Relaxed point defects in BaSr2Mg2Cu2P4 (P-3)

Each is one defect in a periodic cell, named by the atoms that it adds and removes. Nearby atoms may have rearranged, and its site needn't be the most stable one. Unless it was free, the lattice is the bulk crystal's, which may come from another functional.

One interstitial Ba atom (Ba10Cu18Mg18P36Sr18, charge +2), relaxed in r2SCAN:
100
Lattice="10.9696 6.3333 0 0 12.6667 0 0 0 16.1046" pbc="T T T"
Ba 0.001 0 0.02
Mg 4.859 8.476 0.95
Mg 1.36 2.37 1.046
Mg 4.913 4.22 0.952
Mg 1.2 6.302 0.952
Mg 8.237 6.328 1.044
Mg 1.376 10.303 1.044
Mg 8.514 10.646 0.965
Mg 4.964 12.639 0.966
Mg 8.467 14.717 0.965
P 9.687 8.473 1.7
P 6.132 10.541 1.726
P 2.495 12.709 1.698
P 9.743 12.704 1.728
P 6.067 14.751 1.73
P 9.762 16.819 1.693
P 2.543 4.318 1.781
P 5.957 6.375 1.781
P 2.471 8.304 1.783
Sr 3.657 6.333 3.845
Sr 7.293 8.466 3.786
Ba 3.678 10.551 3.79
Ba 10.968 10.576 3.791
Sr 7.314 12.666 3.797
Sr 10.964 14.748 3.787
Sr 3.687 14.786 3.787
Ba 7.299 16.876 3.791
Sr 0.002 0.002 3.884
P 1.25 2.103 5.9
Cu 2.453 4.188 5.916
P 4.863 4.187 5.926
P 1.196 6.352 5.926
Cu 6.113 6.359 5.915
P 8.517 6.355 5.894
Cu 2.402 8.445 5.916
P 4.906 8.443 5.928
Cu 9.713 8.448 5.908
P 1.2 10.524 5.894
Cu 6.109 10.533 5.917
P 8.513 10.525 5.911
Cu 2.459 12.69 5.907
P 4.861 12.687 5.911
Cu 9.757 12.683 5.917
Cu 6.069 14.772 5.918
P 8.561 14.768 5.916
Cu 9.763 16.851 5.907
Sr 0.002 4.223 8.047
Sr 7.312 4.223 8.047
Sr 3.658 10.554 8.047
Ba 0.001 0 8.064
Ba 3.659 6.333 8.063
Sr 0.001 8.443 8.081
Sr 7.313 8.445 8.082
Ba 7.313 12.667 8.066
Sr 3.659 14.778 8.082
Cu 1.208 2.148 10.217
P 2.409 4.232 10.215
Cu 4.902 4.228 10.207
Cu 1.214 6.318 10.206
P 6.11 6.312 10.221
Cu 8.513 6.311 10.215
P 2.459 8.476 10.22
Cu 4.862 8.467 10.207
P 9.77 8.475 10.237
Cu 1.258 10.553 10.215
P 6.064 10.557 10.203
Cu 8.569 10.555 10.208
P 2.455 12.646 10.236
Cu 4.859 12.642 10.209
P 9.775 12.648 10.205
P 6.109 14.814 10.206
Cu 8.519 14.812 10.208
P 9.723 16.897 10.23
Sr 0 12.665 12.25
Ba 3.672 2.126 12.342
Sr 7.285 4.216 12.345
Sr 0.009 4.251 12.345
Sr 3.658 6.333 12.334
Ba 0.006 8.424 12.341
Ba 7.291 8.447 12.343
Sr 3.677 10.534 12.346
Sr 7.314 12.668 12.286
P 1.21 2.181 14.443
P 4.906 4.25 14.404
P 1.229 6.295 14.405
P 8.478 6.291 14.438
P 4.839 8.459 14.408
P 1.284 10.528 14.436
P 8.5 10.696 14.351
P 5.015 12.625 14.353
P 8.429 14.682 14.353
Mg 9.596 8.696 15.09
Mg 2.735 12.674 15.09
Mg 9.613 16.631 15.087
Mg 2.507 4.283 15.17
Mg 6.008 6.362 15.169
Mg 2.457 8.354 15.169
Mg 6.112 10.524 15.185
Mg 9.772 12.698 15.184
Mg 6.059 14.78 15.183

One interstitial Sr atom (Ba9Cu18Mg18P36Sr19, charge +2), relaxed in r2SCAN:
100
Lattice="10.9696 6.3333 0 0 12.6667 0 0 0 16.1046" pbc="T T T"
Sr 0.001 0.001 0.017
Mg 1.342 2.341 1.038
Mg 4.912 4.223 0.952
Mg 1.204 6.302 0.952
Mg 8.271 6.326 1.038
Mg 4.858 8.474 0.951
Mg 1.361 10.333 1.038
Mg 8.527 10.625 0.96
Mg 4.94 12.637 0.96
Mg 8.477 14.739 0.959
P 9.726 8.424 1.669
P 6.136 10.542 1.725
P 2.434 12.699 1.668
P 9.741 12.707 1.727
P 6.066 14.747 1.728
P 9.783 16.875 1.666
P 2.535 4.302 1.775
P 5.975 6.376 1.775
P 2.463 8.319 1.776
Sr 3.657 6.332 3.835
Sr 7.297 8.46 3.781
Ba 3.674 10.554 3.786
Ba 10.966 10.571 3.786
Sr 7.314 12.665 3.789
Sr 3.68 14.784 3.782
Sr 10.966 14.755 3.781
Ba 7.304 16.877 3.786
Sr 0.001 -0.001 3.86
P 1.249 2.103 5.898
Cu 2.453 4.189 5.912
P 4.863 4.188 5.92
P 1.197 6.351 5.918
Cu 6.112 6.358 5.911
P 8.517 6.354 5.893
Cu 2.403 8.444 5.912
P 4.905 8.443 5.922
Cu 9.714 8.446 5.907
P 1.201 10.524 5.894
Cu 6.109 10.532 5.912
P 8.513 10.524 5.905
Cu 2.457 12.69 5.906
P 4.86 12.689 5.904
Cu 9.758 12.684 5.912
Cu 6.069 14.773 5.913
P 8.562 14.769 5.91
Cu 9.764 16.852 5.906
Sr 0.002 4.224 8.047
Sr 7.312 4.223 8.047
Sr 3.658 10.555 8.047
Ba 0.001 0 8.064
Sr 3.659 2.112 8.081
Ba 3.658 6.333 8.064
Sr 0.001 8.443 8.081
Sr 7.312 8.446 8.082
Ba 7.313 12.667 8.064
Cu 1.207 2.147 10.219
P 2.409 4.231 10.22
Cu 4.903 4.228 10.21
Cu 1.213 6.316 10.209
P 6.111 6.312 10.226
Cu 8.515 6.311 10.217
P 2.458 8.476 10.225
Cu 4.862 8.468 10.21
P 9.77 8.476 10.237
Cu 1.257 10.555 10.217
P 6.065 10.558 10.208
Cu 8.568 10.556 10.211
P 2.455 12.647 10.237
Cu 4.86 12.644 10.211
P 9.774 12.649 10.212
P 6.109 14.813 10.211
Cu 8.519 14.811 10.211
P 9.723 16.897 10.232
Sr 0.001 0 12.272
Ba 3.667 2.125 12.347
Sr 7.292 4.216 12.349
Sr 3.658 6.335 12.341
Ba 0.009 8.428 12.345
Ba 7.295 8.444 12.346
Sr 7.314 12.669 12.297
Sr 0.007 4.245 12.35
Sr 3.673 10.539 12.35
P 4.907 4.253 14.407
P 1.232 6.292 14.408
P 4.835 8.458 14.41
P 8.509 10.68 14.359
P 4.996 12.625 14.36
P 8.438 14.698 14.361
P 1.19 2.124 14.471
P 8.538 6.301 14.468
P 1.245 10.575 14.466
Mg 9.612 8.667 15.099
Mg 2.701 12.674 15.098
Mg 9.63 16.66 15.097
Mg 2.496 4.261 15.177
Mg 6.032 6.363 15.177
Mg 2.444 8.374 15.176
Mg 6.114 10.527 15.185
Mg 9.768 12.698 15.184
Mg 6.061 14.777 15.183

One interstitial Mg atom (Ba9Cu18Mg19P36Sr18, charge +2), loosely relaxed in r2SCAN:
100
Lattice="10.9696 6.3333 0 0 12.6667 0 0 0 16.1046" pbc="T T T"
Mg -0.001 12.663 0.014
Mg 8.546 10.596 0.941
Mg 4.904 12.633 0.942
Mg 8.49 14.769 0.945
Mg 1.306 2.268 1.003
Mg 4.909 4.228 0.956
Mg 1.209 6.301 0.955
Mg 8.35 6.331 1.005
Mg 4.855 8.47 0.956
Mg 1.315 10.398 1.006
P 9.785 8.347 1.64
P 2.337 12.682 1.638
P 9.816 16.964 1.64
P 6.143 10.544 1.719
P 9.737 12.711 1.718
P 6.06 14.74 1.72
P 2.513 4.261 1.754
P 6.021 6.376 1.758
P 2.437 8.358 1.759
Sr 0.003 0.006 3.813
Sr 3.667 2.117 3.77
Sr 3.658 6.337 3.803
Sr 7.294 8.455 3.772
Ba 3.675 10.553 3.762
Ba 10.964 10.559 3.761
Sr 7.317 12.673 3.766
Sr 10.962 14.757 3.77
Ba 7.313 16.861 3.761
P 1.25 2.102 5.899
Cu 2.451 4.193 5.902
P 4.862 4.19 5.907
P 1.2 6.351 5.907
Cu 6.109 6.353 5.901
P 8.518 6.355 5.89
Cu 2.406 8.444 5.902
P 4.904 8.441 5.915
Cu 9.718 8.445 5.901
P 1.198 10.524 5.889
Cu 6.106 10.533 5.902
P 8.51 10.524 5.894
Cu 2.453 12.687 5.9
P 4.86 12.691 5.894
Cu 9.76 12.681 5.9
Cu 6.069 14.774 5.903
P 8.564 14.767 5.904
Cu 9.763 16.857 5.9
Sr 3.658 10.557 8.046
Sr 10.967 10.558 8.046
Sr 7.312 16.887 8.046
Ba 0.002 0 8.065
Sr 3.661 2.112 8.079
Ba 3.657 6.333 8.065
Sr 0.001 8.442 8.078
Sr 7.315 8.447 8.079
Ba 7.316 12.666 8.06
Cu 1.207 2.142 10.223
P 2.407 4.233 10.223
Cu 4.905 4.225 10.216
Cu 1.209 6.318 10.217
P 6.113 6.311 10.236
Cu 8.52 6.313 10.221
P 2.461 8.478 10.235
Cu 4.865 8.47 10.218
P 9.772 8.474 10.236
Cu 1.254 10.557 10.221
P 6.067 10.561 10.213
Cu 8.565 10.556 10.217
P 2.454 12.647 10.237
Cu 4.863 12.649 10.217
P 9.769 12.649 10.221
P 6.112 14.81 10.22
Cu 8.522 14.807 10.217
P 9.725 16.899 10.227
Sr 7.316 12.662 12.328
Sr 10.968 18.994 12.317
Ba 3.664 2.129 12.365
Sr 3.655 6.327 12.358
Ba 7.307 8.458 12.368
Sr 3.681 10.555 12.357
Sr 10.967 10.575 12.359
Ba 10.966 14.779 12.368
Sr 7.31 16.873 12.358
P 4.91 4.259 14.411
P 1.236 6.291 14.411
P 4.83 8.455 14.412
P 8.532 10.643 14.377
P 4.953 12.626 14.378
P 8.459 14.734 14.381
P 1.158 2.04 14.488
P 8.632 6.318 14.494
P 1.187 10.652 14.494
Mg 9.658 8.602 15.127
Mg 2.622 12.672 15.127
Mg 9.664 16.73 15.125
Mg 2.481 4.233 15.191
Mg 6.065 6.366 15.194
Mg 2.427 8.403 15.194
Mg 6.116 10.53 15.177
Mg 9.764 12.697 15.177
Mg 6.064 14.773 15.178

One interstitial Cu atom (Ba9Cu19Mg18P36Sr18, charge +1), relaxed in r2SCAN:
100
Lattice="10.9696 6.3333 0 0 12.6667 0 0 0 16.1046" pbc="T T T"
Mg 1.054 2.113 0.87
Mg 4.96 4.361 0.871
Mg 1.222 6.297 0.889
Mg 8.537 6.299 0.908
Mg 4.845 8.454 0.907
Mg 1.25 10.577 0.889
Mg 8.558 10.576 0.908
Mg 4.958 12.52 0.872
Mg 8.501 14.792 0.889
Cu 3.656 2.111 1.13
P 2.518 4.133 1.664
P 6.098 6.402 1.702
P 2.41 8.407 1.693
P 9.685 8.413 1.702
P 6.155 10.511 1.702
P 9.732 12.708 1.694
P 2.477 12.778 1.668
P 5.978 14.75 1.67
P 9.8 16.881 1.692
Ba 0.002 4.215 3.735
Sr 3.669 6.339 3.75
Sr 10.956 6.337 3.748
Sr 0.002 8.441 3.705
Sr 7.313 8.441 3.731
Ba 3.659 10.552 3.733
Sr 7.313 12.646 3.749
Ba 7.313 16.887 3.734
Sr 3.657 14.776 3.996
P 1.23 2.104 5.912
Cu 2.434 4.226 5.909
P 4.869 4.202 5.908
P 8.516 6.349 5.873
P 1.202 6.355 5.872
Cu 6.11 6.356 5.892
Cu 2.406 8.441 5.882
P 4.903 8.437 5.879
Cu 9.714 8.44 5.892
P 1.2 10.522 5.873
Cu 6.111 10.519 5.892
P 8.516 10.523 5.874
Cu 2.432 12.655 5.909
P 4.867 12.666 5.909
Cu 9.764 12.684 5.882
Cu 6.103 14.769 5.91
P 8.565 14.767 5.877
Cu 9.766 16.857 5.881
Sr 3.658 10.547 8.04
Sr 10.965 10.557 8.041
Sr 7.319 16.891 8.04
Ba 3.656 6.342 8.054
Sr 0.001 8.443 8.061
Sr 7.314 8.442 8.066
Ba 7.324 12.661 8.056
Sr 3.657 14.776 8.091
Ba 10.963 18.992 8.054
Cu 1.204 2.138 10.205
P 2.41 4.232 10.201
Cu 4.909 4.227 10.204
Cu 1.209 6.317 10.205
P 6.113 6.313 10.201
Cu 8.521 6.313 10.204
P 2.454 8.477 10.207
Cu 4.862 8.472 10.205
P 9.77 8.476 10.199
Cu 1.248 10.556 10.205
P 6.067 10.56 10.196
Cu 8.566 10.558 10.204
P 2.454 12.644 10.205
Cu 4.866 12.642 10.205
P 9.773 12.649 10.207
P 6.114 14.808 10.205
Cu 8.521 14.804 10.206
P 9.723 16.892 10.201
Ba 3.657 2.111 12.341
Sr 3.656 6.34 12.341
Ba 7.314 8.444 12.338
Sr 0 12.664 12.34
Sr 7.32 12.669 12.34
Sr -0.001 4.226 12.358
Sr 7.318 4.225 12.358
Ba 0.001 8.445 12.356
Sr 3.657 10.553 12.358
P 1.157 2.115 14.365
P 4.91 4.273 14.365
P 1.234 6.288 14.385
P 8.55 6.29 14.373
P 4.832 8.453 14.374
P 1.252 10.592 14.385
P 8.562 10.591 14.373
P 4.907 12.611 14.366
P 8.485 14.789 14.387
Mg 2.463 4.192 15.123
Mg 6.115 6.391 15.127
Mg 2.416 8.429 15.148
Mg 9.69 8.432 15.127
Mg 6.137 10.508 15.129
Mg 2.453 12.704 15.123
Mg 9.749 12.694 15.148
Mg 6.056 14.77 15.124
Mg 9.777 16.877 15.149

P in place of one Ba atom (Ba8Cu18Mg18P37Sr18, charge +1), loosely relaxed in r2SCAN:
99
Lattice="10.9696 6.3333 0 0 12.6667 0 0 0 16.1046" pbc="T T T"
Mg 4.898 4.243 0.896
Mg 8.529 6.312 0.908
Mg 4.853 8.457 0.909
Mg 1.23 10.563 0.911
Mg 4.879 12.653 0.888
Mg 8.52 14.775 0.913
Mg 1.149 2.208 0.982
Mg 1.171 6.236 0.986
Mg 8.645 10.562 0.983
P 2.514 4.218 1.671
P 6.071 6.378 1.698
P 2.4 8.4 1.712
P 9.712 8.389 1.694
P 6.156 10.559 1.671
P 2.41 12.722 1.679
P 9.727 12.712 1.699
P 6.071 14.749 1.682
P 9.79 16.874 1.699
Sr 3.634 2.124 3.57
Sr 3.591 6.299 3.64
Sr 10.948 6.38 3.603
Sr 7.362 8.487 3.617
Ba 3.697 10.592 3.584
Sr 7.372 12.648 3.629
Sr 10.952 14.685 3.656
Ba 7.309 16.879 3.668
P 0.495 3.875 4.731
P 0.932 5.814 5.729
Cu 9.85 8.743 5.738
Cu 2.573 4.051 5.799
Cu 6.125 6.39 5.849
P 8.538 6.421 5.849
Cu 2.482 12.631 5.823
Cu 9.6 12.66 5.847
Cu 9.751 16.911 5.84
P 1.305 2.027 5.942
P 4.872 4.167 5.895
P 4.915 8.434 5.858
Cu 2.68 8.865 5.883
P 1.172 10.547 5.876
Cu 6.065 10.551 5.894
P 8.398 10.567 5.949
P 4.844 12.685 5.884
Cu 6.057 14.76 5.857
P 8.557 14.788 5.871
Sr 7.299 4.233 8.043
Ba 3.589 6.349 8.002
Ba 10.934 6.338 8.089
Sr 7.32 8.449 8.083
Ba 7.293 12.7 8.091
Sr 10.937 14.778 8.073
Sr 10.904 10.531 8.164
Sr 3.678 10.62 8.151
Sr 3.699 14.766 8.156
Cu 1.201 2.134 10.231
P 2.397 4.243 10.18
Cu 4.878 4.252 10.205
Cu 1.198 6.329 10.207
P 6.075 6.328 10.169
Cu 8.486 6.307 10.212
P 2.438 8.484 10.174
Cu 4.852 8.469 10.21
P 9.749 8.47 10.216
Cu 1.227 10.558 10.212
P 6.06 10.571 10.229
Cu 8.528 10.564 10.245
P 2.437 12.661 10.221
P 9.76 12.659 10.21
P 6.107 14.835 10.225
Cu 8.516 14.808 10.219
P 9.71 16.896 10.173
Cu 4.865 12.663 10.273
Ba 3.637 2.152 12.407
Sr 7.304 4.232 12.396
Sr 3.638 6.329 12.385
Sr 10.955 6.342 12.402
Ba 7.306 8.453 12.402
Sr 3.65 10.562 12.422
Sr 10.969 10.567 12.431
Sr 7.323 12.669 12.409
Ba 10.961 14.783 12.401
P 1.165 2.128 14.392
P 4.906 4.268 14.366
P 1.229 6.299 14.391
P 8.538 6.289 14.373
P 4.822 8.455 14.392
P 1.24 10.589 14.392
P 8.565 10.588 14.39
P 4.884 12.636 14.383
P 8.486 14.79 14.375
Mg 6.074 14.78 15.148
Mg 2.464 4.217 15.171
Mg 6.092 6.364 15.156
Mg 2.398 8.412 15.181
Mg 9.719 8.423 15.184
Mg 6.141 10.549 15.163
Mg 2.414 12.718 15.167
Mg 9.746 12.697 15.188
Mg 9.762 16.876 15.158

P in place of one Ba atom (Ba8Cu18Mg18P37Sr18, charge -1), loosely relaxed in r2SCAN:
99
Lattice="10.9696 6.3333 0 0 12.6667 0 0 0 16.1046" pbc="T T T"
Mg 1.197 2.129 0.926
Mg 4.895 4.229 0.95
Mg 1.21 6.31 0.928
Mg 8.524 6.312 0.93
Mg 4.852 8.455 0.936
Mg 1.235 10.57 0.928
Mg 8.547 10.572 0.911
Mg 4.871 12.654 0.922
Mg 8.499 14.8 0.921
P 2.47 4.22 1.711
P 6.076 6.368 1.719
P 2.404 8.413 1.724
P 9.719 8.421 1.69
P 6.136 10.558 1.698
P 2.416 12.703 1.697
P 9.719 12.708 1.695
P 6.065 14.746 1.717
P 9.789 16.887 1.697
Sr 3.672 6.31 3.724
Sr 10.949 6.38 3.721
Sr 7.324 8.448 3.725
Ba 10.941 10.543 3.724
Ba 3.704 10.575 3.701
Sr 10.911 14.761 3.687
Sr 7.303 12.675 3.757
Sr 3.621 14.737 3.762
Ba 7.357 16.873 3.77
P 1.249 10.393 5.739
P 1.211 2.135 5.829
P 8.505 6.399 5.832
Cu 2.447 4.187 5.865
P 4.86 4.173 5.892
P 1.214 6.33 5.872
Cu 6.12 6.362 5.873
Cu 2.434 8.387 5.863
P 4.907 8.42 5.886
Cu 9.772 8.398 5.926
Cu 6.102 10.535 5.909
P 8.507 10.52 5.904
P 4.814 12.661 5.919
Cu 9.777 12.697 5.908
Cu 6.043 14.772 5.913
P 8.588 14.77 5.917
Cu 2.197 12.688 6.114
Cu 9.872 17.123 6.091
P 0.702 11.473 7.596
Sr 7.383 4.267 8.047
Sr 10.96 10.473 8.045
Sr 3.561 2.064 8.084
Ba 3.666 6.311 8.054
Sr 7.386 8.406 8.075
Sr 0.001 8.473 8.093
Sr 3.627 10.552 8.053
Ba 7.304 12.676 8.075
Cu 1.088 10.77 9.796
Cu 1.158 2.058 10.196
P 2.396 4.233 10.199
Cu 4.897 4.213 10.208
Cu 1.199 6.301 10.207
P 6.118 6.331 10.206
Cu 8.559 6.317 10.195
P 2.469 8.471 10.197
Cu 4.861 8.457 10.206
P 9.769 8.473 10.235
Cu 8.561 10.539 10.226
P 6.062 10.572 10.22
Cu 4.821 12.623 10.232
P 9.767 12.655 10.226
P 6.108 14.837 10.232
Cu 8.507 14.812 10.228
P 2.458 12.717 10.324
P 9.656 16.922 10.295
Ba 0.028 8.515 12.328
Sr 3.588 10.562 12.333
Sr 0.002 12.639 12.297
Ba 3.646 2.151 12.397
Sr 0 4.206 12.372
Sr 7.311 4.248 12.401
Sr 3.649 6.338 12.358
Ba 7.311 8.454 12.372
Sr 7.303 12.668 12.366
P 1.173 2.125 14.406
P 4.896 4.27 14.415
P 1.231 6.308 14.393
P 8.54 6.304 14.411
P 4.822 8.453 14.404
P 1.24 10.592 14.409
P 8.552 10.597 14.391
P 4.885 12.635 14.396
P 8.486 14.79 14.392
Mg 9.749 12.705 15.149
Mg 2.451 4.219 15.176
Mg 6.09 6.367 15.184
Mg 2.408 8.44 15.172
Mg 9.727 8.435 15.158
Mg 6.102 10.547 15.153
Mg 2.431 12.696 15.158
Mg 6.067 14.772 15.169
Mg 9.769 16.882 15.16

P in place of one Ba atom (Ba8Cu18Mg18P37Sr18, charge -3), loosely relaxed in r2SCAN:
99
Lattice="10.9696 6.3333 0 0 12.6667 0 0 0 16.1046" pbc="T T T"
Mg 1.19 2.114 0.945
Mg 4.892 4.225 0.937
Mg 1.207 6.308 0.937
Mg 8.525 6.301 0.941
Mg 1.235 10.56 0.94
Mg 8.535 10.555 0.923
Mg 4.866 12.62 0.922
Mg 8.498 14.785 0.916
Mg 4.852 8.456 0.961
P 2.472 4.215 1.712
P 6.073 6.359 1.713
P 2.405 8.406 1.718
P 9.716 8.407 1.688
P 6.13 10.543 1.719
P 2.418 12.693 1.681
P 9.709 12.702 1.689
P 6.061 14.722 1.69
P 9.783 16.87 1.69
Sr 3.67 6.358 3.75
Ba 10.916 10.564 3.72
Sr 3.67 14.732 3.716
Sr 10.939 14.777 3.748
Ba 7.325 16.839 3.746
Sr 0.002 0.002 3.802
Sr 7.379 8.428 3.799
Ba 3.63 10.606 3.786
Sr 7.299 12.646 3.798
P 1.309 2.202 5.618
Cu 2.479 4.264 5.829
P 8.483 6.3 5.804
P 1.163 10.473 5.799
P 4.856 4.2 5.87
Cu 6.113 6.346 5.858
P 1.206 6.352 5.876
Cu 2.391 8.447 5.863
P 4.906 8.441 5.889
Cu 6.106 10.504 5.949
P 8.54 10.485 5.942
P 4.813 12.69 5.945
Cu 9.765 12.667 5.942
Cu 6.04 14.769 5.933
P 8.547 14.751 5.926
Cu 9.776 16.917 5.915
Cu 9.856 8.223 6.115
Cu 2.239 12.652 6.103
P 0.719 1.172 7.533
Sr 7.379 4.264 8.038
Ba 3.668 6.351 8.038
Sr 3.568 2.09 8.075
Sr 0.032 4.105 8.06
Sr 7.447 8.37 8.074
Sr 3.523 10.632 8.053
Ba 7.301 12.653 8.086
Sr 10.968 14.857 8.065
Cu 1.031 1.762 9.842
Cu 4.911 4.233 10.197
P 2.438 4.277 10.2
Cu 1.212 6.326 10.197
P 6.125 6.309 10.194
Cu 8.6 6.312 10.197
P 2.443 8.48 10.201
Cu 4.859 8.482 10.184
Cu 8.57 10.53 10.237
Cu 1.18 10.606 10.197
P 6.059 10.551 10.219
Cu 4.835 12.627 10.238
P 9.772 12.636 10.221
P 6.104 14.81 10.228
Cu 8.52 14.819 10.22
P 9.726 16.899 10.231
P 9.718 8.456 10.394
P 2.466 12.571 10.391
Ba 3.566 2.136 12.307
Sr 0.044 4.145 12.303
Sr 7.324 4.234 12.349
Sr 3.652 6.326 12.326
Sr 7.299 12.642 12.336
Sr -0.001 12.665 12.311
Ba 7.281 8.42 12.372
Ba 0.004 8.46 12.35
Sr 3.633 10.535 12.379
P 1.171 2.111 14.421
P 4.891 4.249 14.397
P 1.23 6.29 14.401
P 8.531 6.284 14.413
P 4.819 8.437 14.423
P 1.235 10.572 14.414
P 8.545 10.58 14.394
P 4.885 12.622 14.39
P 8.479 14.772 14.387
Mg 9.743 12.674 15.149
Mg 6.053 14.755 15.147
Mg 2.449 4.201 15.166
Mg 6.085 6.347 15.184
Mg 2.406 8.424 15.186
Mg 9.719 8.425 15.157
Mg 6.105 10.534 15.17
Mg 2.431 12.682 15.156
Mg 9.764 16.869 15.162

P in place of one Ba atom (Ba8Cu18Mg18P37Sr18, charge -2, atomic moments summing to 0.6 μB), loosely relaxed in r2SCAN:
99
Lattice="10.9696 6.3333 0 0 12.6667 0 0 0 16.1046" pbc="T T T"
Mg 1.189 2.113 0.942
Mg 4.889 4.226 0.935
Mg 1.211 6.305 0.936
Mg 8.526 6.302 0.938
Mg 1.234 10.562 0.938
Mg 8.536 10.559 0.921
Mg 4.869 12.626 0.921
Mg 8.5 14.781 0.913
Mg 4.85 8.451 0.955
P 2.468 4.208 1.722
P 6.075 6.358 1.717
P 2.403 8.408 1.719
P 9.715 8.41 1.702
P 6.128 10.541 1.721
P 2.42 12.696 1.699
P 9.717 12.701 1.697
P 6.065 14.729 1.696
P 9.782 16.868 1.697
Sr 3.663 6.349 3.737
Ba 10.919 10.578 3.718
Sr 3.688 14.745 3.701
Sr 10.945 14.777 3.737
Ba 7.321 16.858 3.742
Sr 7.347 8.428 3.767
Ba 3.637 10.582 3.769
Sr 7.303 12.65 3.777
Sr 10.959 18.973 3.762
P 1.327 2.211 5.684
Cu 2.484 4.267 5.845
P 8.491 6.305 5.832
P 1.17 10.475 5.826
P 4.86 4.201 5.874
P 1.207 6.352 5.876
Cu 6.116 6.355 5.858
Cu 2.392 8.447 5.861
P 4.905 8.439 5.88
Cu 6.107 10.503 5.924
P 8.542 10.484 5.933
P 4.812 12.693 5.929
Cu 9.771 12.684 5.925
Cu 6.048 14.777 5.919
P 8.546 14.753 5.914
Cu 9.79 16.939 5.928
Cu 9.835 8.23 6.102
Cu 2.252 12.63 6.095
P 0.691 1.14 7.495
Sr 3.601 2.113 8.106
Sr 0.038 4.151 8.091
Ba 3.671 6.363 8.053
Sr 7.403 8.376 8.099
Sr 3.551 10.592 8.07
Ba 7.3 12.648 8.091
Sr 10.961 14.853 8.081
Sr 7.38 16.924 8.053
Cu 0.986 1.676 9.762
Cu 4.908 4.237 10.21
P 2.447 4.295 10.21
Cu 1.211 6.325 10.209
P 6.128 6.316 10.194
Cu 8.597 6.301 10.199
P 2.447 8.49 10.205
Cu 4.857 8.475 10.209
Cu 8.57 10.527 10.237
Cu 1.177 10.598 10.197
P 6.064 10.553 10.232
Cu 4.831 12.615 10.233
P 9.773 12.644 10.212
P 6.104 14.815 10.219
Cu 8.519 14.819 10.221
P 9.729 16.901 10.228
P 2.468 12.557 10.345
P 9.705 8.449 10.358
Sr -0.001 0.003 12.312
Ba 3.576 2.117 12.297
Sr 0.035 4.156 12.308
Sr 3.655 6.339 12.343
Sr 7.302 12.659 12.346
Sr 7.319 4.234 12.356
Ba 7.282 8.416 12.377
Ba 0.004 8.45 12.351
Sr 3.634 10.536 12.387
P 1.173 2.116 14.418
P 4.887 4.244 14.398
P 1.226 6.288 14.404
P 8.531 6.286 14.417
P 4.823 8.441 14.428
P 1.236 10.574 14.416
P 8.547 10.578 14.397
P 4.879 12.625 14.393
P 8.483 14.778 14.39
Mg 9.743 12.677 15.149
Mg 6.055 14.756 15.144
Mg 2.449 4.203 15.172
Mg 6.082 6.344 15.181
Mg 2.406 8.422 15.183
Mg 9.722 8.424 15.159
Mg 6.105 10.539 15.169
Mg 2.428 12.686 15.159
Mg 9.766 16.873 15.163

P in place of one Sr atom (Ba9Cu18Mg18P37Sr17, charge +1), loosely relaxed in r2SCAN:
99
Lattice="10.9696 6.3333 0 0 12.6667 0 0 0 16.1046" pbc="T T T"
Mg 1.199 2.119 0.948
Mg 4.902 4.228 0.941
Mg 1.227 6.31 0.943
Mg 8.535 6.301 0.925
Mg 4.868 8.447 0.924
Mg 1.245 10.563 0.941
Mg 8.558 10.557 0.937
Mg 8.517 14.785 0.947
Mg 4.878 12.626 0.955
P 2.485 4.212 1.696
P 6.087 6.362 1.691
P 2.426 8.415 1.692
P 9.723 8.399 1.684
P 6.135 10.534 1.693
P 2.422 12.692 1.709
P 9.74 12.699 1.689
P 6.071 14.738 1.719
P 9.794 16.882 1.699
Sr 0.001 0.028 3.72
Sr 3.629 2.103 3.691
Ba 0.003 4.206 3.709
Sr 3.648 6.324 3.713
Sr 7.324 8.435 3.682
Ba 3.659 10.548 3.706
Sr 7.328 12.654 3.7
Sr 10.967 14.77 3.69
Ba 7.314 16.873 3.712
P 8.443 10.512 5.702
P 1.243 2.057 5.799
P 1.222 6.383 5.756
Cu 6.104 10.531 5.836
Cu 2.375 4.204 5.856
P 4.824 4.17 5.876
Cu 6.108 6.392 5.897
P 8.5 6.355 5.917
P 4.889 8.424 5.939
Cu 2.415 8.46 5.863
Cu 9.772 8.541 5.879
P 1.181 10.533 5.918
Cu 2.445 12.702 5.871
P 4.852 12.67 5.896
Cu 9.811 12.653 5.854
Cu 6.048 14.764 5.876
P 8.57 14.754 5.898
Cu 9.767 16.904 5.9
Sr 7.249 16.832 7.923
Sr 3.604 2.131 8.018
Ba 3.55 6.27 8.019
Sr 0.024 8.4 7.999
Sr 7.381 8.493 8.018
Sr 3.655 10.569 7.998
Ba 7.394 12.614 7.973
Ba 10.935 6.457 8.067
P 10.315 10.97 9.037
Cu 1.049 5.978 10.129
P 10.022 8.984 10.055
Cu 8.261 5.85 10.199
P 6.074 6.327 10.178
Cu 4.859 8.449 10.196
P 2.465 8.485 10.191
Cu 1.261 10.542 10.191
P 6.029 10.584 10.237
Cu 8.348 10.68 10.215
P 2.461 12.651 10.207
Cu 4.873 12.663 10.206
P 6.124 14.804 10.21
Cu 8.481 14.827 10.205
P 9.768 16.855 10.204
Cu 1.358 2.147 10.257
Cu 4.922 4.209 10.259
P 2.558 4.201 10.353
P 9.682 12.746 10.427
Ba 7.373 8.423 12.345
Sr 3.638 6.327 12.39
Ba 0.056 8.469 12.433
Sr 3.673 10.552 12.41
Sr 0.03 12.654 12.404
Ba 3.681 14.755 12.44
Sr 0.045 4.255 12.516
Sr 7.262 12.671 12.488
Sr 7.29 16.831 12.503
P 1.184 2.103 14.406
P 4.906 4.241 14.414
P 1.254 6.307 14.418
P 8.564 6.285 14.368
P 4.864 8.438 14.361
P 1.258 10.595 14.395
P 8.563 10.575 14.389
P 4.893 12.612 14.431
P 8.499 14.774 14.411
Mg 2.469 4.205 15.194
Mg 6.102 6.35 15.168
Mg 2.449 8.439 15.184
Mg 9.733 8.422 15.182
Mg 6.125 10.519 15.18
Mg 2.445 12.688 15.206
Mg 9.76 12.683 15.189
Mg 6.074 14.756 15.217
Mg 9.783 16.871 15.185
